Relaxed structures: Pmmn Ag3Sn(001) on P-3m1 Ge2Sb2Te5(0001)

4 cells of Ag3Sn(001) on 7 of Ge2Sb2Te5(0001), with [1-10] along [1-100]; the film is strained by −0.4% and −4.5% in the plane and +3.4% along its normal. The learned potential PET-MAD placed the film on the substrate, for up to three pairs of terminations. DFT then relaxed up to 6 Å on each side of the interface, with the rest of the substrate held and the rest of the film rigid, and the same atoms of each slab alone.

The interface (72 Ag, 28 Ge, 28 Sb, 24 Sn and 70 Te atoms), relaxed in r2SCAN+rVV10:
222
Lattice="0 7.3495 0 -14.8514 -3.6748 0 0 0 64" pbc="T T F"
Te -12.727 -2.448 7.758
Te -14.848 1.227 7.758
Te -10.605 1.227 7.758
Te -6.362 1.227 7.758
Te -2.118 1.227 7.758
Te -8.483 4.902 7.758
Te -4.24 4.902 7.758
Sb -14.846 -3.671 9.464
Sb -12.724 0.004 9.464
Sb -8.481 0.004 9.464
Sb -4.238 0.004 9.464
Sb -10.603 3.679 9.464
Sb -6.359 3.679 9.464
Sb -2.116 3.679 9.464
Te -14.849 -1.223 11.48
Te -10.606 -1.223 11.48
Te -6.363 -1.223 11.48
Te -12.728 2.452 11.48
Te -8.484 2.452 11.48
Te -4.241 2.452 11.48
Te -2.12 6.127 11.48
Ge -12.73 -2.45 13.14
Ge -10.608 1.225 13.14
Ge -6.365 1.225 13.14
Ge -2.122 1.225 13.14
Ge -8.486 4.9 13.14
Ge -4.243 4.9 13.14
Ge 0 4.9 13.14
Te -12.73 0 14.859
Te -8.486 0 14.859
Te -4.243 0 14.859
Te 0 0 14.859
Te -10.608 3.675 14.859
Te -6.365 3.675 14.859
Te -2.122 3.675 14.859
Ge -10.608 -1.225 16.578
Ge -6.365 -1.225 16.578
Ge -12.73 2.45 16.578
Ge -8.486 2.45 16.578
Ge -4.243 2.45 16.578
Ge 0 2.45 16.578
Ge -2.122 6.125 16.578
Te -12.73 -2.45 18.237
Te -10.608 1.225 18.237
Te -6.365 1.225 18.237
Te -2.122 1.225 18.237
Te -8.486 4.9 18.237
Te -4.243 4.9 18.237
Te 0 4.9 18.237
Sb -12.73 0 20.266
Sb -8.486 0 20.266
Sb -4.243 0 20.266
Sb 0 0 20.266
Sb -10.608 3.675 20.266
Sb -6.365 3.675 20.266
Sb -2.122 3.675 20.266
Te -10.608 -1.225 21.969
Te -6.365 -1.225 21.969
Te -12.73 2.45 21.969
Te -8.486 2.45 21.969
Te -4.243 2.45 21.969
Te 0 2.45 21.969
Te -2.122 6.125 21.969
Te -12.73 -2.45 25.079
Te -10.608 1.225 25.079
Te -6.365 1.225 25.079
Te -2.122 1.225 25.079
Te -8.486 4.9 25.079
Te -4.243 4.9 25.079
Te 0 4.9 25.079
Sb -12.73 0 26.782
Sb -8.486 0 26.782
Sb -4.243 0 26.782
Sb 0 0 26.782
Sb -10.608 3.675 26.782
Sb -6.365 3.675 26.782
Sb -2.122 3.675 26.782
Te -10.608 -1.225 28.811
Te -6.365 -1.225 28.811
Te -12.73 2.45 28.811
Te -8.486 2.45 28.811
Te -4.243 2.45 28.811
Te 0 2.45 28.811
Te -2.122 6.125 28.811
Ge -12.73 -2.45 30.47
Ge -10.608 1.225 30.47
Ge -6.365 1.225 30.47
Ge -2.122 1.225 30.47
Ge -8.486 4.9 30.47
Ge -4.243 4.9 30.47
Ge 0 4.9 30.47
Te -12.73 0 32.189
Te -8.486 0 32.189
Te -4.243 0 32.189
Te 0 0 32.189
Te -10.608 3.675 32.189
Te -6.365 3.675 32.189
Te -2.122 3.675 32.189
Ge -10.608 -1.225 33.908
Ge -6.365 -1.225 33.908
Ge -12.73 2.45 33.908
Ge -8.486 2.45 33.908
Ge -4.243 2.45 33.908
Ge 0 2.45 33.908
Ge -2.122 6.125 33.908
Te -2.134 1.238 35.542
Te -12.731 -2.421 35.58
Te -14.847 1.205 35.584
Te -6.358 1.221 35.576
Te -10.605 1.263 35.6
Te -8.497 4.912 35.575
Te -4.251 4.925 35.562
Sb -14.847 3.608 37.532
Sb -2.193 3.729 37.522
Sb -12.656 0.013 37.561
Sb -8.491 -0.01 37.627
Sb -4.289 0.035 37.556
Sb -6.397 3.682 37.609
Sb -10.591 3.684 37.662
Te -0.026 2.451 39.146
Te -6.356 -1.206 39.327
Te -2.112 6.114 39.339
Te -10.575 -1.204 39.423
Te -12.752 2.524 39.398
Te -8.48 2.472 39.373
Te -4.298 2.479 39.352
Sn -7.438 4.419 41.944
Sn -3.733 -0.161 42.035
Sn -11.051 1.674 41.97
Sn -14.831 -1.072 42.097
Ag -9.268 -0.653 42.102
Ag -5.558 2.155 42.084
Ag -12.989 3.996 42.107
Ag -1.82 4.884 42.107
Ag -12.062 -0.815 42.938
Ag -6.493 -0.387 42.941
Ag -0.917 0.091 42.949
Ag -13.899 1.442 42.93
Ag -2.759 2.354 42.945
Ag -10.194 4.17 42.941
Ag -4.636 4.677 42.925
Ag -8.315 1.878 42.961
Ag -8.322 -1.778 44.624
Ag -10.199 0.505 44.649
Ag -4.63 1.013 44.643
Ag -12.041 2.798 44.603
Ag -6.497 3.295 44.62
Ag -2.778 6.052 44.617
Ag -13.897 -2.235 44.689
Ag -0.916 3.758 44.692
Ag -9.265 3.042 45.526
Ag -5.554 5.824 45.522
Sn -11.113 -2.017 45.571
Ag -12.977 0.299 45.56
Sn -7.411 0.756 45.605
Ag -1.848 1.219 45.555
Sn -14.834 2.598 45.57
Sn -3.711 3.528 45.575
Sn -14.836 -1.079 47.31
Sn -3.698 -0.16 47.31
Sn -11.124 1.677 47.31
Sn -7.411 4.433 47.31
Ag -9.268 -0.62 47.38
Ag -5.555 2.136 47.38
Ag -12.981 3.974 47.38
Ag -1.842 4.892 47.38
Ag -12.054 -0.847 48.279
Ag -6.481 -0.391 48.279
Ag -0.915 0.071 48.279
Ag -13.907 1.446 48.279
Ag -8.341 1.909 48.279
Ag -2.769 2.365 48.279
Ag -10.194 4.202 48.279
Ag -4.628 4.665 48.279
Ag -13.906 -2.231 49.971
Ag -8.339 -1.767 49.972
Ag -10.194 0.525 49.971
Ag -4.627 0.989 49.972
Ag -12.052 2.826 49.972
Ag -6.481 3.281 49.971
Ag -0.914 3.745 49.972
Ag -2.768 6.037 49.971
Sn -11.124 -1.999 50.942
Ag -12.981 0.298 50.87
Sn -7.411 0.757 50.942
Ag -1.842 1.217 50.87
Sn -14.836 2.595 50.942
Ag -9.268 3.054 50.87
Sn -3.698 3.513 50.942
Ag -5.555 5.81 50.87
Sn -14.837 -1.081 52.624
Sn -3.699 -0.163 52.624
Sn -11.124 1.675 52.624
Sn -7.412 4.431 52.624
Ag -9.269 -0.624 52.728
Ag -5.556 2.132 52.728
Ag -12.982 3.97 52.728
Ag -1.843 4.888 52.728
Ag -12.041 -0.864 53.599
Ag -6.496 -0.378 53.598
Ag -0.903 0.054 53.599
Ag -13.921 1.459 53.598
Ag -8.329 1.892 53.599
Ag -2.783 2.378 53.598
Ag -10.209 4.215 53.598
Ag -4.616 4.648 53.599
Ag -13.898 -2.261 55.327
Ag -8.348 -1.744 55.326
Ag -10.185 0.496 55.327
Ag -4.635 1.012 55.326
Ag -12.061 2.849 55.326
Ag -6.472 3.252 55.327
Ag -0.922 3.768 55.326
Ag -2.759 6.008 55.327
Ag -12.981 0.294 56.067
Ag -1.842 1.212 56.067
Ag -9.268 3.05 56.067
Ag -5.555 5.806 56.067
Sn -11.126 -1.999 56.302
Sn -7.413 0.757 56.302
Sn -14.838 2.594 56.302
Sn -3.7 3.513 56.302

The strained slab of Pmmn Ag3Sn(001) alone (72 Ag and 24 Sn atoms), relaxed in r2SCAN+rVV10:
96
Lattice="0 7.3495 0 -14.8514 -3.6748 0 0 0 28" pbc="T T F"
Sn -14.846 -1.07 6.787
Sn -3.708 -0.151 6.787
Sn -11.133 1.687 6.788
Sn -7.421 4.442 6.787
Ag -9.277 -0.611 7.077
Ag -5.564 2.144 7.077
Ag -12.989 3.983 7.077
Ag -1.851 4.901 7.077
Ag -12.069 -0.809 7.813
Ag -6.484 -0.413 7.814
Ag -0.93 0.11 7.813
Ag -13.91 1.425 7.813
Ag -8.356 1.947 7.813
Ag -2.772 2.344 7.813
Ag -10.197 4.181 7.815
Ag -4.643 4.702 7.812
Ag -13.938 -2.199 9.515
Ag -8.329 -1.777 9.517
Ag -10.225 0.557 9.515
Ag -4.616 0.979 9.516
Ag -12.042 2.816 9.516
Ag -6.512 3.313 9.515
Ag -0.903 3.735 9.516
Ag -2.799 6.069 9.515
Sn -11.133 -1.988 10.448
Ag -12.99 0.308 10.417
Sn -7.42 0.768 10.448
Ag -1.851 1.227 10.417
Sn -14.846 2.605 10.448
Ag -9.277 3.064 10.417
Sn -3.708 3.524 10.447
Ag -5.564 5.82 10.416
Sn -14.846 -1.068 12.185
Sn -3.708 -0.149 12.185
Sn -11.134 1.688 12.185
Sn -7.421 4.444 12.185
Ag -9.278 -0.609 12.255
Ag -5.565 2.147 12.255
Ag -12.991 3.985 12.255
Ag -1.852 4.904 12.255
Ag -12.064 -0.836 13.154
Ag -6.492 -0.38 13.154
Ag -0.925 0.083 13.154
Ag -13.917 1.457 13.154
Ag -8.351 1.92 13.154
Ag -2.779 2.376 13.154
Ag -10.204 4.213 13.154
Ag -4.638 4.676 13.154
Ag -13.916 -2.22 14.846
Ag -8.35 -1.756 14.847
Ag -10.204 0.536 14.846
Ag -4.637 1 14.847
Ag -12.062 2.837 14.847
Ag -6.491 3.292 14.846
Ag -0.924 3.756 14.847
Ag -2.778 6.048 14.846
Ag -12.991 0.309 15.745
Ag -1.852 1.228 15.745
Ag -9.278 3.065 15.745
Ag -5.565 5.821 15.745
Sn -11.134 -1.988 15.817
Sn -7.421 0.768 15.817
Sn -14.847 2.606 15.817
Sn -3.708 3.524 15.817
Sn -14.847 -1.07 17.499
Sn -3.709 -0.151 17.499
Sn -11.135 1.686 17.499
Sn -7.422 4.442 17.499
Ag -9.279 -0.613 17.603
Ag -5.566 2.144 17.603
Ag -12.992 3.981 17.603
Ag -1.853 4.9 17.603
Ag -12.052 -0.853 18.474
Ag -6.506 -0.367 18.473
Ag -0.913 0.066 18.474
Ag -13.932 1.47 18.473
Ag -8.339 1.903 18.474
Ag -2.793 2.389 18.473
Ag -10.219 4.226 18.473
Ag -4.626 4.659 18.474
Ag -13.908 -2.249 20.202
Ag -8.358 -1.733 20.201
Ag -10.195 0.507 20.202
Ag -4.645 1.023 20.201
Ag -12.071 2.861 20.201
Ag -6.482 3.263 20.202
Ag -0.932 3.779 20.201
Ag -2.769 6.019 20.202
Ag -12.991 0.305 20.942
Ag -1.852 1.224 20.942
Ag -9.278 3.061 20.942
Ag -5.565 5.817 20.942
Sn -11.136 -1.988 21.177
Sn -7.423 0.768 21.177
Sn -14.848 2.605 21.177
Sn -3.71 3.524 21.177
